Relaxed structures: P-3m1 La2O3(0001) on C2/c BiVO4(11-1)

5 cells of La2O3(0001) on 2 of BiVO4(11-1), with [1-100] along [1-10]; the film is strained by +1.4% and −4.3% in the plane and +2.1% along its normal. The learned potential PET-MAD placed the film on the substrate, for up to three pairs of terminations. DFT then relaxed up to 6 Å on each side of the interface, with the rest of the substrate held and the rest of the film rigid, and the same atoms of each slab alone.

The interface (16 Bi, 30 La, 109 O and 16 V atoms), relaxed in r2SCAN+rVV10:
171
Lattice="2.558 6.3216 0 -7.6774 6.3216 0 0 0 50.4" pbc="T T F"
O -4.268 4.453 7.149
O 0.85 4.453 7.149
Bi -2.593 6.333 7.37
Bi 2.524 6.333 7.37
O -0.629 2.168 7.552
O -3.189 8.49 7.552
O -5.845 7.436 8.007
O -0.727 7.436 8.007
V -0.108 3.641 8.218
V -2.668 9.962 8.218
O -1.535 4.681 8.504
O -4.095 11.002 8.504
O -3.68 6.241 9.219
O 1.437 6.241 9.219
V -5.091 7.29 9.506
V 0.026 7.29 9.506
O 0.704 3.413 9.762
O -1.855 9.735 9.762
O -1.863 2.368 10.276
O -4.423 8.69 10.276
O -6.276 6.695 10.538
O -1.158 6.695 10.538
Bi -2.598 4.568 10.608
Bi -5.158 10.89 10.608
Bi -0.018 2.014 11.841
Bi -2.578 8.335 11.841
O -3.87 6.221 11.979
O 1.248 6.221 11.979
O -0.72 4.277 12.192
O -3.28 10.598 12.192
O -3.279 3.327 12.612
O -5.839 9.648 12.612
V -5.115 5.631 12.99
V 0.003 5.631 12.99
O -6.386 6.762 13.269
O -1.268 6.762 13.269
O -1.285 1.874 13.871
O -3.845 8.196 13.871
V -2.556 3.005 14.15
V -5.116 9.327 14.15
O -4.392 5.309 14.529
O 0.726 5.309 14.529
O -1.833 4.359 14.948
O -4.393 10.681 14.948
O -6.387 8.772 15.175
O -1.269 8.772 15.175
Bi 0.003 0.347 15.325
Bi -2.557 6.668 15.325
Bi 0.002 4.034 16.49
Bi -2.558 10.355 16.49
O -1.286 1.93 16.64
O -3.845 8.252 16.64
O -5.84 6.343 16.866
O -0.722 6.343 16.866
O -3.281 5.393 17.286
O 1.837 5.393 17.286
V -5.116 7.697 17.664
V 0.001 7.697 17.664
O -6.387 8.828 17.944
O -1.27 8.828 17.944
O -1.287 3.94 18.545
O -3.846 10.261 18.545
V -2.558 5.071 18.825
V -5.117 11.393 18.825
O -4.393 7.375 19.203
O 0.724 7.375 19.203
O -1.832 6.388 19.644
O -7.023 6.41 19.68
O 1.256 4.475 19.771
Bi 0.053 2.479 19.931
O -3.788 4.482 19.862
Bi -2.455 8.764 20.016
Bi -4.999 6.139 21.228
Bi 0.053 6.262 21.204
O -5.848 8.476 21.294
O -3.527 10.235 21.444
O -0.712 8.452 21.549
O -1.188 3.973 21.717
O -3.236 7.331 22.084
V -5.065 9.801 22.105
O 1.665 4.879 22.265
O -0.877 1.183 22.443
V -2.577 3.418 22.586
O -3.673 4.684 22.677
O -6.159 6.25 23.258
O -0.988 6.152 23.528
V -2.391 7.182 23.603
O -4.872 9.326 23.692
V 0.014 0.547 23.756
Bi 0.125 4.099 24.136
O -1.823 8.741 24.083
O -1.937 3.261 24.221
Bi -2.985 10.464 24.615
O 0.457 1.822 24.858
O 1.788 5.792 24.874
O -3.331 6.735 24.906
O -0.221 4.194 26.254
O -4.033 9.381 26.256
O -4.393 4.888 26.398
La -1.219 1.956 26.761
La -2.043 5.6 26.836
La -5.224 7.295 26.774
O -0.78 7.519 27.017
La -5.687 10.92 27.261
O -7.355 6.725 27.435
La -2.143 9.293 27.69
O -2.352 3.662 28.368
O -3.388 7.111 28.366
O -6.162 8.948 28.512
O -3.585 10.809 28.948
O 0.638 5.71 28.973
La -0.169 3.797 30.17
La -3.828 5.069 30.232
La -7.372 6.229 30.168
La -0.603 7.417 30.177
La -4.371 8.84 30.252
O -2.019 9.205 30.67
O -1.078 1.704 30.83
O -1.645 5.502 30.9
O -5.203 6.741 30.931
O -5.702 10.55 31.016
O -0.187 3.719 32.696
O -3.77 4.984 32.696
O -7.352 6.248 32.696
O -0.699 7.512 32.696
O -4.282 8.777 32.696
La -1.074 1.671 33.376
La -1.586 5.463 33.376
La -5.169 6.728 33.376
La -2.098 9.256 33.376
La -5.681 10.521 33.376
O -2.416 3.316 34.912
O 0.655 5.845 34.912
O -2.928 7.109 34.912
O -6.511 8.374 34.912
O -3.44 10.902 34.912
La -0.177 3.703 36.444
La -3.759 4.968 36.444
La -7.342 6.232 36.444
La -0.689 7.496 36.444
La -4.272 8.761 36.444
O -1.065 1.653 37.125
O -1.577 5.446 37.125
O -5.16 6.71 37.125
O -2.089 9.239 37.125
O -5.672 10.503 37.125
O -0.165 3.686 38.891
O -3.747 4.95 38.891
O -7.33 6.215 38.891
O -0.677 7.479 38.891
O -4.259 8.743 38.891
La -1.054 1.634 39.586
La -1.566 5.427 39.586
La -5.149 6.691 39.586
La -2.079 9.22 39.586
La -5.661 10.484 39.586
O -2.372 3.255 41.116
O 0.699 5.784 41.116
O -2.884 7.048 41.116
O -6.466 8.312 41.116
O -3.396 10.841 41.116
La -0.102 3.56 42.685
La -3.685 4.824 42.685
La -7.267 6.089 42.685
La -0.614 7.353 42.685
La -4.197 8.617 42.685
O -0.985 1.506 43.343
O -1.497 5.299 43.343
O -5.079 6.563 43.343
O -2.009 9.092 43.343
O -5.592 10.356 43.343

The strained slab of P-3m1 La2O3(0001) alone (30 La and 45 O atoms), relaxed in r2SCAN+rVV10:
75
Lattice="2.558 6.3216 0 -7.6774 6.3216 0 0 0 30.24" pbc="T T F"
O -0.246 3.772 6.715
O -3.828 5.037 6.715
O -7.411 6.301 6.715
O -0.758 7.565 6.715
O -4.341 8.83 6.715
La -1.129 1.716 7.359
La -1.641 5.509 7.359
La -5.224 6.774 7.359
La -2.154 9.302 7.359
La -5.736 10.566 7.359
O -2.438 3.298 8.908
O 0.632 5.827 8.908
O -2.95 7.091 8.908
O -6.533 8.355 8.908
O -3.463 10.884 8.908
La -0.184 3.656 10.434
La -3.767 4.92 10.434
La -7.35 6.184 10.434
La -0.697 7.449 10.434
La -4.279 8.713 10.434
O -1.069 1.601 11.118
O -1.582 5.394 11.118
O -5.164 6.659 11.118
O -2.094 9.187 11.118
O -5.676 10.451 11.118
O -0.169 3.632 12.907
O -3.752 4.896 12.907
O -7.334 6.16 12.907
O -0.682 7.425 12.907
O -4.264 8.689 12.907
La -1.056 1.583 13.587
La -1.568 5.376 13.587
La -5.151 6.64 13.587
La -2.081 9.169 13.587
La -5.663 10.433 13.587
O -2.398 3.229 15.123
O 0.672 5.757 15.123
O -2.91 7.022 15.123
O -6.493 8.286 15.123
O -3.423 10.815 15.123
La -0.159 3.616 16.655
La -3.742 4.88 16.655
La -7.324 6.145 16.655
La -0.671 7.409 16.655
La -4.254 8.673 16.655
O -1.047 1.565 17.336
O -1.559 5.358 17.336
O -5.142 6.623 17.336
O -2.071 9.151 17.336
O -5.654 10.415 17.336
O -0.147 3.598 19.102
O -3.729 4.863 19.102
O -7.312 6.127 19.102
O -0.659 7.391 19.102
O -4.242 8.656 19.102
La -1.037 1.547 19.797
La -1.549 5.34 19.797
La -5.131 6.604 19.797
La -2.061 9.132 19.797
La -5.644 10.397 19.797
O -2.354 3.168 21.328
O 0.716 5.696 21.328
O -2.866 6.961 21.328
O -6.449 8.225 21.328
O -3.378 10.754 21.328
La -0.084 3.472 22.896
La -3.667 4.737 22.896
La -7.249 6.001 22.896
La -0.597 7.265 22.896
La -4.179 8.53 22.896
O -0.967 1.418 23.554
O -1.479 5.211 23.554
O -5.062 6.476 23.554
O -1.991 9.004 23.554
O -5.574 10.269 23.554
